Relaxed structures from a DFT study of SiCl3I adsorbed on Si-terminated IrSi(011) (axes b < a < c)

They can include metastable forms and reference structures, such as a clean host or a free molecule. Learned potentials proposed many of the starting structures, and made any amorphous part.

A slab (Cl3IIr48Si49), relaxed in rev-vdW-DF2 with the first 48 atoms held:
101
Lattice="13.176 0 0 -5.5698 11.9409 0 0 0 27.5" pbc="T T F"
Si 6.923 2.416 6
Si -0.296 2.818 6
Si 2.237 5.401 6
Si 8.194 5.803 6
Si -2.449 8.386 6
Si 3.507 8.788 6
Si 6.04 11.371 6
Si -1.179 11.774 6
Ir 0.398 0.6 6.788
Ir 4.62 2.107 6.788
Ir 8.888 3.585 6.788
Ir -0.066 5.092 6.788
Ir 4.201 6.571 6.788
Ir 8.423 8.078 6.788
Ir -0.485 9.556 6.788
Ir 3.737 11.063 6.788
Ir 6.696 0.194 7.05
Ir 10.963 1.672 7.05
Ir 2.009 3.179 7.05
Ir 6.277 4.657 7.05
Ir -2.677 6.164 7.05
Ir 1.59 7.643 7.05
Ir 5.812 9.15 7.05
Ir -3.096 10.628 7.05
Si 2.703 0.961 7.837
Si 8.66 1.364 7.837
Si 11.193 3.947 7.837
Si 3.973 4.349 7.837
Si 6.506 6.932 7.837
Si -0.713 7.334 7.837
Si 1.82 9.917 7.837
Si 7.777 10.319 7.837
Si 12.434 0.724 8.916
Si 5.215 1.126 8.916
Si 7.747 3.709 8.916
Si 0.528 4.111 8.916
Si 3.061 6.694 8.916
Si 9.018 7.096 8.916
Si -1.625 9.68 8.916
Si 4.331 10.082 8.916
Ir 10.131 0.415 9.704
Ir 1.222 1.894 9.704
Ir 5.444 3.401 9.704
Ir 9.712 4.879 9.704
Ir 0.758 6.386 9.704
Ir 5.025 7.864 9.704
Ir -3.929 9.371 9.704
Ir 0.339 10.849 9.704
Ir 7.524 1.504 9.912
Ir -1.374 2.979 9.91
Ir 2.839 4.491 9.912
Ir 7.115 5.965 9.912
Ir -1.847 7.477 9.907
Ir 2.428 8.948 9.913
Ir 6.643 10.46 9.914
Ir -2.258 11.935 9.914
Si 3.514 2.275 10.749
Si 9.51 2.652 10.74
Si -1.17 5.26 10.746
Si 4.821 5.64 10.748
Si 0.134 8.624 10.749
Si 2.632 11.228 10.748
Si 7.318 8.245 10.752
Si -4.551 11.609 10.752
Si 0.123 2.159 11.883
Si 6.148 2.518 11.881
Si 8.615 5.152 11.886
Si 1.466 5.506 11.885
Si 3.929 8.134 11.884
Si -3.22 8.495 11.882
Si -0.76 11.119 11.885
Si 5.275 11.47 11.883
Ir 6.863 0.306 12.596
Ir 10.993 1.868 12.591
Ir 2.174 3.293 12.597
Ir 6.309 4.857 12.596
Ir -2.504 6.285 12.584
Ir 1.623 7.84 12.601
Ir 5.982 9.261 12.603
Ir -3.063 10.828 12.605
Ir 4.213 1.368 12.816
Ir 8.387 2.901 12.796
Ir -0.474 4.347 12.812
Ir 3.703 5.891 12.814
Ir 8.02 7.336 12.82
Ir -0.983 8.876 12.814
Ir 3.332 10.32 12.814
Ir 7.507 11.858 12.818
Si 9.118 0.663 13.405
Si 1.878 1.08 13.422
Si 4.426 3.653 13.416
Si 10.371 4.061 13.409
Si -0.261 6.634 13.42
Si 5.684 7.048 13.421
Si 8.234 9.621 13.424
Si 0.994 10.035 13.417
Cl 6.894 2.486 16.261
I 9.726 4.833 16.344
Cl 9.897 1.194 16.866
Si 8.666 2.786 17.215
Cl 8.358 2.986 19.221

A slab (Cl3IIr48Si49), relaxed in rev-vdW-DF2 with the first 48 atoms held:
101
Lattice="13.176 0 0 -5.5698 11.9409 0 0 0 27.5" pbc="T T F"
Si 6.923 2.416 6
Si -0.296 2.818 6
Si 2.237 5.401 6
Si 8.194 5.803 6
Si -2.449 8.386 6
Si 3.507 8.788 6
Si 6.04 11.371 6
Si -1.179 11.774 6
Ir 0.398 0.6 6.788
Ir 4.62 2.107 6.788
Ir 8.888 3.585 6.788
Ir -0.066 5.092 6.788
Ir 4.201 6.571 6.788
Ir 8.423 8.078 6.788
Ir -0.485 9.556 6.788
Ir 3.737 11.063 6.788
Ir 6.696 0.194 7.05
Ir 10.963 1.672 7.05
Ir 2.009 3.179 7.05
Ir 6.277 4.657 7.05
Ir -2.677 6.164 7.05
Ir 1.59 7.643 7.05
Ir 5.812 9.15 7.05
Ir -3.096 10.628 7.05
Si 2.703 0.961 7.837
Si 8.66 1.364 7.837
Si 11.193 3.947 7.837
Si 3.973 4.349 7.837
Si 6.506 6.932 7.837
Si -0.713 7.334 7.837
Si 1.82 9.917 7.837
Si 7.777 10.319 7.837
Si 12.434 0.724 8.916
Si 5.215 1.126 8.916
Si 7.747 3.709 8.916
Si 0.528 4.111 8.916
Si 3.061 6.694 8.916
Si 9.018 7.096 8.916
Si -1.625 9.68 8.916
Si 4.331 10.082 8.916
Ir 10.131 0.415 9.704
Ir 1.222 1.894 9.704
Ir 5.444 3.401 9.704
Ir 9.712 4.879 9.704
Ir 0.758 6.386 9.704
Ir 5.025 7.864 9.704
Ir -3.929 9.371 9.704
Ir 0.339 10.849 9.704
Ir 7.527 1.499 9.916
Ir -1.374 2.981 9.911
Ir 2.84 4.492 9.914
Ir 7.114 5.964 9.911
Ir -1.848 7.475 9.913
Ir 2.423 8.944 9.907
Ir 6.643 10.462 9.906
Ir -2.261 11.935 9.914
Si 9.504 2.657 10.746
Si 4.819 5.643 10.749
Si 7.32 8.247 10.743
Si 0.132 8.628 10.746
Si 3.515 2.276 10.752
Si -1.172 5.261 10.752
Si 2.645 11.213 10.785
Si -4.555 11.611 10.755
Si 0.131 2.176 11.883
Si 6.157 2.526 11.881
Si 8.62 5.162 11.882
Si 1.47 5.518 11.883
Si 3.924 8.16 11.875
Si -3.215 8.502 11.881
Si -0.76 11.135 11.876
Si 5.27 11.485 11.884
Ir 6.87 0.318 12.617
Ir 10.998 1.888 12.59
Ir 2.182 3.306 12.605
Ir 6.311 4.868 12.596
Ir -2.504 6.291 12.605
Ir 1.627 7.859 12.603
Ir 5.994 9.275 12.581
Ir -3.061 10.84 12.607
Ir 4.218 1.379 12.82
Ir 8.391 2.922 12.815
Ir -0.465 4.366 12.821
Ir 3.704 5.907 12.814
Ir 8.025 7.348 12.813
Ir -0.984 8.882 12.813
Ir 7.507 11.873 12.822
Ir 3.349 10.343 12.896
Si 9.115 0.705 13.422
Si 1.884 1.092 13.422
Si 4.434 3.666 13.419
Si 10.373 4.078 13.417
Si -0.252 6.649 13.427
Si 5.691 7.06 13.401
Si 8.239 9.631 13.417
Si 0.976 10.056 13.406
I 3.605 9.184 15.879
Cl 11.534 0.056 16.185
Cl 7.162 8.97 16.881
Si 5.528 10.193 17.04
Cl 5.089 10.46 19.017

A slab (Cl3IIr48Si49), relaxed in rev-vdW-DF2 with the first 48 atoms held:
101
Lattice="13.176 0 0 -5.5698 11.9409 0 0 0 27.5" pbc="T T F"
Si 6.923 2.416 6
Si -0.296 2.818 6
Si 2.237 5.401 6
Si 8.194 5.803 6
Si -2.449 8.386 6
Si 3.507 8.788 6
Si 6.04 11.371 6
Si -1.179 11.774 6
Ir 0.398 0.6 6.788
Ir 4.62 2.107 6.788
Ir 8.888 3.585 6.788
Ir -0.066 5.092 6.788
Ir 4.201 6.571 6.788
Ir 8.423 8.078 6.788
Ir -0.485 9.556 6.788
Ir 3.737 11.063 6.788
Ir 6.696 0.194 7.05
Ir 10.963 1.672 7.05
Ir 2.009 3.179 7.05
Ir 6.277 4.657 7.05
Ir -2.677 6.164 7.05
Ir 1.59 7.643 7.05
Ir 5.812 9.15 7.05
Ir -3.096 10.628 7.05
Si 2.703 0.961 7.837
Si 8.66 1.364 7.837
Si 11.193 3.947 7.837
Si 3.973 4.349 7.837
Si 6.506 6.932 7.837
Si -0.713 7.334 7.837
Si 1.82 9.917 7.837
Si 7.777 10.319 7.837
Si 12.434 0.724 8.916
Si 5.215 1.126 8.916
Si 7.747 3.709 8.916
Si 0.528 4.111 8.916
Si 3.061 6.694 8.916
Si 9.018 7.096 8.916
Si -1.625 9.68 8.916
Si 4.331 10.082 8.916
Ir 10.131 0.415 9.704
Ir 1.222 1.894 9.704
Ir 5.444 3.401 9.704
Ir 9.712 4.879 9.704
Ir 0.758 6.386 9.704
Ir 5.025 7.864 9.704
Ir -3.929 9.371 9.704
Ir 0.339 10.849 9.704
Ir 7.528 1.508 9.913
Ir -1.375 2.976 9.912
Ir 2.841 4.49 9.913
Ir 7.114 5.964 9.914
Ir -1.855 7.465 9.896
Ir 2.418 8.948 9.913
Ir 6.644 10.463 9.911
Ir -2.258 11.936 9.916
Si -1.168 5.258 10.739
Si 7.324 8.246 10.742
Si 2.635 11.227 10.743
Si 3.516 2.277 10.751
Si 9.51 2.653 10.754
Si 4.821 5.639 10.752
Si 0.097 8.629 10.797
Si -4.548 11.611 10.751
Si 0.134 2.17 11.882
Si 6.162 2.528 11.883
Si 8.62 5.15 11.88
Si 1.479 5.51 11.879
Si 3.928 8.134 11.878
Si -3.186 8.499 11.871
Si -0.75 11.119 11.883
Si 5.285 11.491 11.879
Ir 6.877 0.314 12.592
Ir 11.008 1.885 12.612
Ir 2.185 3.301 12.605
Ir 6.316 4.864 12.604
Ir -2.498 6.287 12.578
Ir 1.629 7.852 12.608
Ir 5.988 9.266 12.586
Ir -3.058 10.834 12.61
Ir 4.223 1.371 12.813
Ir 8.398 2.915 12.822
Ir -0.469 4.357 12.808
Ir 3.71 5.895 12.82
Ir 8.032 7.342 12.802
Ir 3.354 10.33 12.81
Ir 7.513 11.869 12.817
Ir -0.961 8.905 12.948
Si 9.128 0.675 13.413
Si 1.885 1.092 13.425
Si 4.437 3.655 13.421
Si 10.377 4.078 13.429
Si -0.241 6.631 13.404
Si 5.693 7.058 13.416
Si 8.23 9.625 13.403
Si 1.054 10.052 13.419
I -2.054 9.384 15.649
Cl -0.148 6.334 16.605
Cl 1.438 9.245 16.866
Si -0.367 8.312 17.133
Cl -0.91 8.42 19.101

A slab (Cl3IIr48Si49), relaxed in rev-vdW-DF2 with the first 48 atoms held:
101
Lattice="13.176 0 0 -5.5698 11.9409 0 0 0 27.5" pbc="T T F"
Si 6.923 2.416 6
Si -0.296 2.818 6
Si 2.237 5.401 6
Si 8.194 5.803 6
Si -2.449 8.386 6
Si 3.507 8.788 6
Si 6.04 11.371 6
Si -1.179 11.774 6
Ir 0.398 0.6 6.788
Ir 4.62 2.107 6.788
Ir 8.888 3.585 6.788
Ir -0.066 5.092 6.788
Ir 4.201 6.571 6.788
Ir 8.423 8.078 6.788
Ir -0.485 9.556 6.788
Ir 3.737 11.063 6.788
Ir 6.696 0.194 7.05
Ir 10.963 1.672 7.05
Ir 2.009 3.179 7.05
Ir 6.277 4.657 7.05
Ir -2.677 6.164 7.05
Ir 1.59 7.643 7.05
Ir 5.812 9.15 7.05
Ir -3.096 10.628 7.05
Si 2.703 0.961 7.837
Si 8.66 1.364 7.837
Si 11.193 3.947 7.837
Si 3.973 4.349 7.837
Si 6.506 6.932 7.837
Si -0.713 7.334 7.837
Si 1.82 9.917 7.837
Si 7.777 10.319 7.837
Si 12.434 0.724 8.916
Si 5.215 1.126 8.916
Si 7.747 3.709 8.916
Si 0.528 4.111 8.916
Si 3.061 6.694 8.916
Si 9.018 7.096 8.916
Si -1.625 9.68 8.916
Si 4.331 10.082 8.916
Ir 10.131 0.415 9.704
Ir 1.222 1.894 9.704
Ir 5.444 3.401 9.704
Ir 9.712 4.879 9.704
Ir 0.758 6.386 9.704
Ir 5.025 7.864 9.704
Ir -3.929 9.371 9.704
Ir 0.339 10.849 9.704
Ir 7.522 1.499 9.9
Ir -1.383 2.978 9.914
Ir 2.841 4.493 9.911
Ir 7.115 5.965 9.91
Ir -1.845 7.478 9.914
Ir 2.427 8.946 9.912
Ir 6.644 10.46 9.913
Ir -2.259 11.934 9.915
Si 3.519 2.276 10.743
Si -1.169 5.258 10.747
Si 4.823 5.642 10.748
Si 2.637 11.227 10.737
Si 9.479 2.66 10.791
Si 7.319 8.245 10.752
Si 0.136 8.624 10.754
Si -4.552 11.61 10.752
Si 0.125 2.167 11.879
Si 6.181 2.53 11.871
Si 8.624 5.149 11.885
Si 1.478 5.517 11.881
Si 3.938 8.139 11.882
Si -3.211 8.499 11.884
Si -0.754 11.121 11.881
Si 5.286 11.481 11.877
Ir 6.876 0.315 12.574
Ir 11.001 1.884 12.611
Ir 2.183 3.296 12.591
Ir 6.319 4.872 12.601
Ir -2.5 6.283 12.599
Ir 1.634 7.853 12.609
Ir 5.988 9.271 12.605
Ir -3.056 10.836 12.605
Ir 4.229 1.373 12.805
Ir -0.455 4.36 12.813
Ir 3.71 5.899 12.817
Ir 8.028 7.344 12.816
Ir -0.975 8.885 12.824
Ir 3.336 10.326 12.806
Ir 7.513 11.867 12.821
Ir 8.399 2.924 12.924
Si 9.134 0.658 13.394
Si 1.889 1.088 13.418
Si 4.43 3.659 13.393
Si 10.411 4.078 13.429
Si -0.247 6.645 13.414
Si 5.69 7.061 13.425
Si 8.241 9.628 13.421
Si 1.006 10.046 13.424
I 7.227 3.255 15.728
Cl 9.48 0.448 16.587
Cl 0.642 11.843 16.907
Si 7.692 1.288 17.162
Cl 7.812 1.804 19.135

A slab (Cl3IIr48Si49), relaxed in rev-vdW-DF2 with the first 48 atoms held:
101
Lattice="13.176 0 0 -5.5698 11.9409 0 0 0 27.5" pbc="T T F"
Si 6.923 2.416 6
Si -0.296 2.818 6
Si 2.237 5.401 6
Si 8.194 5.803 6
Si -2.449 8.386 6
Si 3.507 8.788 6
Si 6.04 11.371 6
Si -1.179 11.774 6
Ir 0.398 0.6 6.788
Ir 4.62 2.107 6.788
Ir 8.888 3.585 6.788
Ir -0.066 5.092 6.788
Ir 4.201 6.571 6.788
Ir 8.423 8.078 6.788
Ir -0.485 9.556 6.788
Ir 3.737 11.063 6.788
Ir 6.696 0.194 7.05
Ir 10.963 1.672 7.05
Ir 2.009 3.179 7.05
Ir 6.277 4.657 7.05
Ir -2.677 6.164 7.05
Ir 1.59 7.643 7.05
Ir 5.812 9.15 7.05
Ir -3.096 10.628 7.05
Si 2.703 0.961 7.837
Si 8.66 1.364 7.837
Si 11.193 3.947 7.837
Si 3.973 4.349 7.837
Si 6.506 6.932 7.837
Si -0.713 7.334 7.837
Si 1.82 9.917 7.837
Si 7.777 10.319 7.837
Si 12.434 0.724 8.916
Si 5.215 1.126 8.916
Si 7.747 3.709 8.916
Si 0.528 4.111 8.916
Si 3.061 6.694 8.916
Si 9.018 7.096 8.916
Si -1.625 9.68 8.916
Si 4.331 10.082 8.916
Ir 10.131 0.415 9.704
Ir 1.222 1.894 9.704
Ir 5.444 3.401 9.704
Ir 9.712 4.879 9.704
Ir 0.758 6.386 9.704
Ir 5.025 7.864 9.704
Ir -3.929 9.371 9.704
Ir 0.339 10.849 9.704
Ir 7.523 1.504 9.908
Ir -1.375 2.98 9.907
Ir 2.839 4.491 9.913
Ir 7.115 5.964 9.913
Ir -1.847 7.477 9.913
Ir 2.428 8.947 9.912
Ir 6.643 10.46 9.913
Ir -2.259 11.934 9.913
Si 3.515 2.275 10.749
Si 9.501 2.655 10.746
Si -1.172 5.26 10.747
Si 4.822 5.639 10.748
Si 2.628 11.23 10.739
Si -4.553 11.609 10.75
Si 7.317 8.245 10.752
Si 0.135 8.624 10.752
Si 0.128 2.162 11.881
Si 6.154 2.518 11.882
Si 8.614 5.152 11.885
Si 1.47 5.508 11.884
Si 3.93 8.129 11.882
Si -3.219 8.49 11.884
Si -0.761 11.118 11.884
Si 5.273 11.471 11.885
Ir 6.863 0.304 12.59
Ir 10.997 1.876 12.577
Ir 2.178 3.293 12.601
Ir 6.31 4.855 12.598
Ir -2.508 6.278 12.599
Ir 1.624 7.844 12.604
Ir 5.979 9.263 12.608
Ir -3.065 10.828 12.6
Ir 4.215 1.367 12.814
Ir 8.391 2.902 12.82
Ir -0.468 4.351 12.81
Ir 3.706 5.889 12.814
Ir 8.019 7.338 12.817
Ir -0.984 8.877 12.815
Ir 3.33 10.318 12.798
Ir 7.505 11.86 12.817
Si 9.114 0.663 13.408
Si 1.878 1.08 13.421
Si 4.429 3.65 13.419
Si 10.377 4.06 13.404
Si -0.256 6.636 13.415
Si 5.684 7.048 13.422
Si 8.232 9.623 13.421
Si 0.995 10.038 13.424
Cl 7.31 3.037 16.179
I 9.63 0.2 16.467
Cl 10.494 3.761 16.821
Si 8.97 2.453 17.2
Cl 8.591 2.423 19.203
